Relaxed point defects in Bi2P4O13 (C2/c)

Each is one defect in a periodic cell, named by the atoms that it adds and removes. Nearby atoms may have rearranged, and its site needn't be the most stable one. Unless it was free, the lattice is the bulk crystal's, which may come from another functional.

One P vacancy (Bi12O78P23, charge -4, atomic moments summing to 0.8 μB), loosely relaxed in r2SCAN:
113
Lattice="6.0175 -10.359 0.0093 6.0175 10.359 0.0093 -3.7716 0 12.745" pbc="T T T"
O 5.871 -9.054 0.591
Bi 2.08 0.079 0.721
Bi 8.12 -3.471 0.792
O 5.658 4.758 0.844
O 5.733 -2.16 0.919
Bi 8.259 3.403 0.954
O 4.368 -7.102 1.186
O 2.592 -2.275 1.193
O 8.601 1.125 1.237
O 2.75 2.214 1.193
O 2.578 4.629 1.227
O 2.724 -4.695 1.276
O 8.679 -1.288 1.281
O 4.285 -0.078 1.332
O 4.243 6.846 1.382
P 5.384 -8.125 1.748
P 5.345 5.896 1.747
P 5.359 -1.005 1.799
O 6.584 6.855 1.916
O 6.621 -7.061 1.953
P 2.168 -3.48 2.008
O 6.6 -0.059 2.049
P 2.151 3.381 2.002
P 8.202 -0.083 2.08
O 1.581 -0.052 2.847
O 7.52 -3.532 2.928
O 5.055 -8.822 2.985
O 7.466 3.386 2.967
O 5.017 -1.573 3.238
O 5.086 5.325 3.205
O 2.647 3.394 3.419
O 2.504 -3.414 3.46
O 8.639 -0.069 3.498
O 3.513 -6.351 4.284
P 1.895 -0.06 4.322
O 3.521 6.878 4.342
P 7.937 -3.514 4.38
O 3.482 -0.003 4.429
P 8.124 3.624 4.364
P 4.764 5.955 4.643
P 4.753 -0.923 4.703
O 6 -6.742 4.962
O 1.378 -1.276 5.048
O 5.817 6.957 5.005
O 5.827 0.008 5.077
O 1.388 1.168 5.06
O 7.266 4.713 5.123
O 7.49 -4.731 5.17
O 7.491 -2.31 5.165
O 7.694 2.372 5.235
Bi 1.933 -3.476 5.634
O 4.39 -2.085 5.58
Bi 1.951 3.368 5.569
O 4.429 4.85 5.572
Bi 8.394 0.318 5.735
O 4.246 -9.283 6.246
Bi -0.044 0.162 6.974
Bi 6.303 3.43 6.993
Bi 6.294 -3.389 7.067
O 3.904 8.867 7.224
O 3.817 -4.713 7.272
O 4.067 2.14 7.263
O 0.717 -4.683 7.601
O 2.503 0.131 7.645
O 0.696 2.296 7.602
O 0.763 -2.26 7.656
O 6.932 1.214 7.67
O 0.789 4.739 7.667
O 2.38 -6.809 7.766
O 6.823 -1.244 7.771
O 2.389 6.87 7.784
P 3.478 -5.874 8.135
P 3.597 1.001 8.1
P 3.509 7.787 8.153
O 4.7 -6.826 8.409
P 0.302 -3.47 8.413
P 0.275 3.523 8.391
O 4.814 0.036 8.462
P 6.404 0.031 8.46
O 4.71 6.821 8.472
O -0.472 0.14 9.248
O 5.683 -3.417 9.29
O 5.728 3.558 9.254
O 3.174 -5.281 9.6
O 3.241 1.633 9.55
O 3.195 8.455 9.576
O 0.686 3.451 9.843
O 0.727 -3.528 9.861
O 6.825 0.076 9.914
P 0.032 0.049 10.65
O 1.634 0.053 10.618
P 6.064 -3.405 10.734
P 6.083 3.506 10.703
O 1.669 -6.891 10.784
O 1.654 6.915 10.787
P 2.881 -5.92 11.026
P 2.855 1.01 10.954
P 2.881 7.874 11.022
O 3.994 -6.851 11.395
O -0.356 -1.222 11.384
O 3.933 0.067 11.403
O 5.62 2.249 11.419
O 3.973 6.928 11.422
O 5.631 -4.637 11.513
O 5.577 -2.201 11.519
O -0.432 1.212 11.527
O 5.592 4.69 11.521
O 2.523 -4.795 11.942
O 2.437 2.115 11.864
O 2.532 9.013 11.914
Bi 0.101 -3.476 12.007
Bi 6.121 0.083 12.025
Bi 0.127 3.431 12.01

One interstitial O atom (Bi12O79P24, charge -2), loosely relaxed in r2SCAN:
115
Lattice="6.0175 -10.359 0.0093 6.0175 10.359 0.0093 -3.7716 0 12.745" pbc="T T T"
Bi 2.156 -0.067 0.698
O 5.696 -9.086 0.793
Bi 8.136 3.451 0.757
Bi 8.185 -3.486 0.914
O 5.739 -2.151 0.857
O 5.759 4.756 0.876
O 2.639 2.166 0.997
O 2.705 -4.713 1.204
O 2.679 -2.289 1.248
O 8.71 -1.238 1.217
O 4.264 -6.999 1.326
O 4.295 -0.063 1.33
O 8.611 1.178 1.268
O 2.644 4.567 1.34
O 4.29 6.811 1.429
P 5.357 -7.952 1.702
P 5.374 -1.017 1.754
P 5.407 5.875 1.808
O 6.592 -6.991 1.897
P 2.173 3.263 1.945
O 6.625 6.898 1.901
P 2.19 -3.518 1.999
O 6.601 -0.062 2.018
P 8.199 -0.064 2.044
O 1.578 0.001 2.858
O 7.596 3.414 2.903
O 7.642 -3.194 3.002
O 5.077 -8.555 3.145
O 5.036 -1.611 3.187
O 5.22 5.321 3.246
O 2.567 -3.547 3.447
O 2.537 2.924 3.357
O 8.621 -0.076 3.479
O 3.01 5.409 3.993
P 1.938 -0.038 4.323
O 3.571 -6.987 4.365
P 8.106 -3.536 4.435
O 3.538 -0.028 4.385
P 7.991 3.363 4.358
P 4.833 -7.907 4.594
P 4.756 -0.995 4.637
P 4.562 5.932 4.669
O 5.927 -6.94 4.89
O 3.615 7.29 4.857
O 1.419 -1.271 5.047
O 5.862 -0.057 5.011
O 5.829 6.787 5.024
O 1.481 1.147 5.144
O 7.463 2.169 5.113
O 7.57 4.592 5.144
O 7.445 -2.276 5.231
O 7.163 -4.541 5.252
Bi 2.124 3.753 5.39
O 4.523 -9.025 5.529
O 4.4 -2.12 5.542
Bi 1.852 -3.488 5.593
Bi 8.003 -0.166 5.659
O 4.518 4.805 5.729
Bi 6.214 -3.418 7.042
Bi 0.29 0.095 7.017
Bi 6.241 3.49 7.067
O 3.856 -4.767 7.211
O 3.912 2.155 7.22
O 3.772 9.087 7.259
O 0.71 -4.636 7.649
O 0.791 -2.205 7.564
O 6.757 -1.139 7.628
O 0.77 4.696 7.565
O 2.385 -6.823 7.728
O 2.419 0.093 7.691
O 6.811 1.289 7.676
O 0.695 2.244 7.676
O 2.351 6.974 7.758
P 3.485 -5.891 8.111
P 3.515 1.027 8.1
P 3.446 7.922 8.126
O 4.691 6.976 8.349
O 4.702 -6.853 8.402
P 0.27 -3.375 8.371
O 4.717 0.045 8.401
P 6.317 0.078 8.423
P 0.288 3.517 8.375
O -0.319 -0.065 9.218
O 5.676 -3.417 9.335
O 5.652 3.527 9.262
O 3.182 1.63 9.548
O 3.162 -5.266 9.555
O 3.161 8.506 9.592
O 0.669 -3.355 9.824
O 0.717 3.563 9.824
O 6.72 0.018 9.873
O 1.651 -6.883 10.726
P 0.071 0.023 10.657
O 1.672 0.021 10.712
P 6.068 3.501 10.699
P 6.074 -3.422 10.768
O 1.666 6.911 10.812
P 2.857 -5.892 10.983
P 2.878 1.001 10.977
P 2.878 7.887 11.027
O 3.967 -6.813 11.383
O 3.978 0.068 11.379
O -0.442 1.249 11.389
O 3.996 6.967 11.41
O -0.353 -1.176 11.499
O 5.627 2.27 11.473
O 5.581 4.7 11.505
O 5.649 -4.65 11.559
O 5.595 -2.223 11.575
O 2.462 -4.78 11.894
O 2.499 2.119 11.891
Bi 0.103 3.454 11.944
O 2.524 9.019 11.936
Bi 0.133 -3.465 11.975
Bi 6.11 -0.022 12.009

One interstitial O atom (Bi12O79P24, charge -1, atomic moments summing to 0.9 μB), loosely relaxed in r2SCAN:
115
Lattice="6.0175 -10.359 0.0093 6.0175 10.359 0.0093 -3.7716 0 12.745" pbc="T T T"
Bi 2.164 -0.052 0.71
O 5.685 -9.074 0.803
Bi 8.183 -3.482 0.834
Bi 8.126 3.453 0.759
O 5.755 -2.141 0.851
O 5.772 4.79 0.858
O 2.648 2.177 1.068
O 2.714 -4.702 1.206
O 8.698 -1.248 1.223
O 2.757 -2.269 1.25
O 4.304 -0.049 1.318
O 8.615 1.173 1.255
O 4.239 -6.993 1.352
O 2.654 4.582 1.352
O 4.285 6.844 1.374
P 5.349 -7.935 1.703
P 5.377 -1.008 1.744
P 5.441 5.957 1.733
O 6.645 6.994 1.747
O 6.574 -6.954 1.868
P 2.198 -3.487 1.968
O 6.6 -0.054 2.022
P 8.195 -0.062 2.035
P 2.15 3.296 1.975
O 1.568 -0.012 2.878
O 7.551 3.395 2.906
O 7.672 -3.322 2.988
O 5.106 -8.532 3.161
O 5.033 -1.606 3.178
O 5.349 5.5 3.221
O 2.479 -3.529 3.436
O 2.45 3.001 3.412
O 8.618 -0.063 3.473
O 3.134 5.452 3.885
O 3.542 -6.992 4.345
P 1.942 -0.04 4.335
P 8.125 -3.532 4.442
O 3.538 -0.017 4.39
P 7.96 3.368 4.355
P 4.783 -7.923 4.6
P 4.753 -0.998 4.629
P 4.623 6.057 4.598
O 3.627 7.362 4.796
O 5.857 -6.939 4.965
O 5.859 -0.061 5.009
O 1.431 -1.256 5.09
O 7.452 2.178 5.14
O 7.552 4.601 5.143
O 5.842 6.847 5.128
O 7.421 -2.293 5.185
O 1.474 1.156 5.151
O 7.341 -4.599 5.305
O 4.471 -9.049 5.519
O 4.39 -2.126 5.527
Bi 1.957 3.504 5.548
Bi 1.906 -3.485 5.607
Bi 7.994 -0.158 5.631
O 4.406 4.881 5.58
Bi 6.252 -3.438 7.054
Bi 0.252 0.01 7.059
Bi 6.287 3.437 7.1
O 3.843 -4.801 7.207
O 3.839 2.146 7.202
O 3.815 9.082 7.272
O 0.716 -4.652 7.645
O 0.796 -2.218 7.585
O 6.738 -1.153 7.62
O 6.802 1.27 7.645
O 0.706 2.261 7.594
O 0.773 4.687 7.606
O 2.378 -6.86 7.743
O 2.381 0.072 7.721
O 2.364 6.991 7.753
P 3.482 -5.918 8.118
P 3.477 1.016 8.102
P 3.467 7.921 8.139
O 4.694 -6.893 8.382
P 0.278 -3.401 8.383
O 4.697 0.049 8.366
P 6.294 0.065 8.409
P 0.277 3.486 8.382
O 4.698 6.956 8.361
O -0.326 -0.002 9.239
O 5.698 -3.437 9.318
O 5.691 3.472 9.268
O 3.175 -5.3 9.559
O 3.177 1.627 9.55
O 3.178 8.504 9.598
O 0.684 -3.383 9.831
O 0.689 3.461 9.829
O 6.692 0.028 9.857
P 0.071 0.031 10.682
O 1.668 0.029 10.73
P 6.084 3.486 10.716
O 1.665 -6.891 10.758
P 6.082 -3.428 10.758
O 1.669 6.919 10.816
P 2.877 -5.908 11.001
P 2.88 1.004 10.986
P 2.884 7.894 11.037
O 3.984 -6.832 11.398
O 3.98 0.068 11.376
O 3.998 6.973 11.43
O 5.652 -4.656 11.549
O -0.356 -1.189 11.484
O -0.447 1.234 11.452
O 5.636 2.265 11.499
O 5.581 4.695 11.49
O 5.573 -2.233 11.557
O 2.502 -4.78 11.901
O 2.508 2.125 11.899
O 2.523 9.032 11.934
Bi 0.139 -3.465 11.98
Bi 6.111 -0.015 12.012
Bi 0.108 3.437 11.98

One interstitial Bi atom (Bi13O78P24, charge +2, atomic moments summing to 0.7 μB), loosely relaxed in r2SCAN:
115
Lattice="6.0175 -10.359 0.0093 6.0175 10.359 0.0093 -3.7716 0 12.745" pbc="T T T"
Bi 8.098 -3.434 0.74
Bi 2.079 -0.133 0.695
Bi 8.396 3.427 0.673
O 5.751 -2.111 0.849
O 5.788 -9.19 0.869
O 8.39 -5.698 1.131
O 2.556 -2.289 1.202
O 5.434 4.487 1.161
O 4.459 -7.026 1.32
O 2.808 -4.71 1.291
O 8.729 -1.241 1.252
O 8.678 1.19 1.324
O 3.009 2.317 1.438
O 4.336 -0.018 1.468
O 4.187 6.734 1.456
O 6.573 6.694 1.724
P 5.448 -8.064 1.787
P 5.414 -1.035 1.81
P 5.283 5.821 1.871
P 2.134 -3.535 1.984
P 8.28 -0.062 2.086
O 6.64 -0.043 2.078
P 2.224 3.499 2.066
O 6.724 -7.237 2.157
Bi 5.248 2.291 2.268
O 7.557 -3.426 2.905
O 1.547 -0.103 2.862
O 7.433 3.328 2.895
O 5.007 -8.628 3.196
O 5.082 -1.665 3.218
O 5.176 5.396 3.382
O 2.359 -3.433 3.452
O 8.659 -0.081 3.529
O 2.7 3.738 3.472
O 3.48 -6.984 4.269
P 1.942 -0.034 4.312
O 3.549 -0.034 4.336
P 7.933 -3.455 4.358
P 7.913 3.399 4.354
O 3.512 6.917 4.418
P 4.712 -7.931 4.612
P 4.759 -0.998 4.653
P 4.73 6.003 4.797
O 5.81 -6.972 4.948
O 5.861 -0.042 4.99
O 1.522 1.244 5.005
O 7.4 -4.652 5.129
O 7.487 -2.234 5.148
O 7.499 4.661 5.073
O 1.445 -1.193 5.161
O 7.399 2.215 5.151
O 5.795 6.953 5.233
O 4.337 -9.008 5.568
O 4.381 -2.105 5.57
Bi 1.924 3.507 5.634
Bi 1.963 -3.417 5.671
Bi 8.014 -0.002 5.699
O 4.346 4.856 5.666
Bi 6.255 -3.407 7.096
Bi 0.24 -0.001 7.112
Bi 6.215 3.473 7.136
O 3.83 -4.739 7.163
O 3.845 2.165 7.201
O 3.819 9.082 7.233
O 0.765 4.706 7.517
O 0.721 -4.621 7.647
O 0.821 -2.193 7.614
O 6.74 -1.141 7.608
O 6.795 1.282 7.638
O 0.689 2.282 7.559
O 2.354 -6.801 7.695
O 2.374 0.101 7.696
O 2.379 6.996 7.725
P 3.459 -5.866 8.064
P 3.476 1.03 8.097
P 3.471 7.936 8.125
O 4.679 -6.841 8.319
P 0.248 3.519 8.314
P 0.282 -3.38 8.401
O 4.692 0.056 8.358
P 6.283 0.073 8.403
O 4.708 6.989 8.368
O 5.747 -3.378 9.277
O -0.311 0.009 9.288
O 5.597 3.497 9.283
O 3.19 -5.241 9.512
O 3.173 1.63 9.544
O 3.168 8.531 9.581
O 0.687 -3.374 9.848
O 6.692 0.039 9.849
O 0.688 3.534 9.754
O 1.649 -6.828 10.651
P 6.105 -3.376 10.727
P 0.079 0.073 10.733
P 6.085 3.518 10.695
O 1.671 0.072 10.797
O 1.682 6.961 10.842
P 2.866 -5.864 10.935
P 2.898 1.043 10.994
P 2.927 7.91 11.022
O 3.947 -6.833 11.322
O 3.997 0.108 11.399
O 4.03 6.964 11.377
O 5.628 -4.601 11.492
O 5.58 -2.188 11.521
O -0.457 1.279 11.494
O 5.683 2.303 11.53
O 5.597 4.702 11.532
O -0.358 -1.138 11.559
Bi 0.054 3.508 11.823
O 2.498 -4.752 11.859
O 2.562 2.196 11.882
Bi 0.156 -3.431 11.974
Bi 6.121 -0.027 11.984
O 2.616 9.048 11.953

O in place of one P atom (Bi12O79P23, charge -6, atomic moments summing to 0.7 μB), loosely relaxed in r2SCAN:
114
Lattice="6.0175 -10.359 0.0093 6.0175 10.359 0.0093 -3.7716 0 12.745" pbc="T T T"
O 5.716 -9.128 0.545
Bi 8.226 -3.514 0.776
Bi 2.15 0.049 0.769
O 5.762 4.767 0.818
Bi 8.172 3.371 0.859
O 5.737 -2.217 0.967
O 4.296 -7.077 1.148
O 2.587 -2.309 1.149
O 2.689 -4.742 1.167
O 8.639 1.128 1.246
O 2.779 4.616 1.163
O 6.67 -6.931 1.287
O 8.701 -1.29 1.258
O 4.298 -0.117 1.321
O 2.827 2.194 1.261
O 4.359 6.862 1.316
P 5.465 -7.983 1.539
P 5.38 -1.033 1.803
P 5.404 5.873 1.755
P 2.129 3.422 1.889
P 2.222 -3.533 1.965
O 6.605 -0.052 1.953
O 6.648 6.806 2.031
P 8.206 -0.091 2.053
O 7.752 -3.611 2.938
O 1.629 -0.123 2.854
O 7.497 3.406 2.95
O 5.53 -8.4 2.955
O 5.035 5.266 3.152
O 2.76 -3.522 3.348
O 5.064 -1.521 3.269
O 2.108 3.499 3.357
O 8.593 -0.081 3.475
O 3.621 -7.019 4.175
P 1.962 -0.081 4.349
P 8.077 -3.536 4.419
O 3.577 0.179 4.352
P 8.162 3.405 4.352
Bi 5.742 -6.386 4.475
O 3.645 6.82 4.523
P 4.807 -0.745 4.687
P 4.946 5.903 4.665
O 6.064 6.831 4.87
O 1.709 -1.385 5.032
O 5.951 0.131 4.977
O 7.601 -2.268 5.086
O 1.342 1.068 5.085
O 7.716 4.658 5.14
O 7.505 -4.698 5.213
O 4.741 -4.476 5.205
O 7.589 2.256 5.203
O 4.452 -9.785 5.364
Bi 2.686 -3.661 5.55
O 4.694 4.748 5.558
O 4.443 -1.817 5.662
Bi 8.346 0.097 5.793
O 4.139 -9.111 6.702
Bi 6.143 -3.586 6.818
Bi 0.13 0.16 6.927
Bi 6.283 3.466 7.021
O 3.846 8.856 7.173
O 4.128 2.191 7.327
O 0.767 -4.655 7.617
O 3.772 -4.687 7.569
O 0.586 4.743 7.636
O 0.767 -2.163 7.744
O 6.85 -1.172 7.697
O 2.491 0.208 7.666
O 6.876 1.285 7.714
O 0.619 2.263 7.705
O 2.388 -6.842 7.831
O 2.375 6.821 7.752
P 3.616 1.047 8.115
P 3.475 7.747 8.087
P 3.432 -5.915 8.325
P 0.322 -3.43 8.376
P 6.396 0.045 8.435
P 0.25 3.516 8.418
O 4.723 6.832 8.409
O 4.793 0.026 8.459
O 4.662 -6.836 8.634
O 5.628 -3.36 9.286
O -0.456 0.076 9.277
O 5.832 3.537 9.292
O 3.183 8.434 9.535
O 3.264 1.637 9.595
O 3.035 -5.35 9.765
O 0.785 3.542 9.848
O 0.702 -3.529 9.859
O 6.803 0.052 9.905
O 1.649 0.04 10.639
P 6.045 -3.418 10.698
P 0.039 0.039 10.667
P 6.075 3.464 10.753
O 1.64 6.891 10.761
O 1.645 -6.984 11.006
P 2.874 0.979 10.972
P 2.862 7.862 10.966
P 2.853 -5.988 11.19
O 3.933 0.015 11.418
O 5.543 2.217 11.437
O 3.959 6.92 11.383
O 4.009 -6.893 11.472
O 5.624 -4.663 11.481
O -0.335 -1.207 11.462
O -0.396 1.225 11.531
O 5.543 4.659 11.526
O 5.589 -2.246 11.567
Bi 0.08 -3.481 11.943
O 2.476 2.075 11.91
O 2.516 8.994 11.873
Bi 6.139 0.009 11.996
Bi 0.178 3.444 11.978
O 2.511 -4.85 12.094
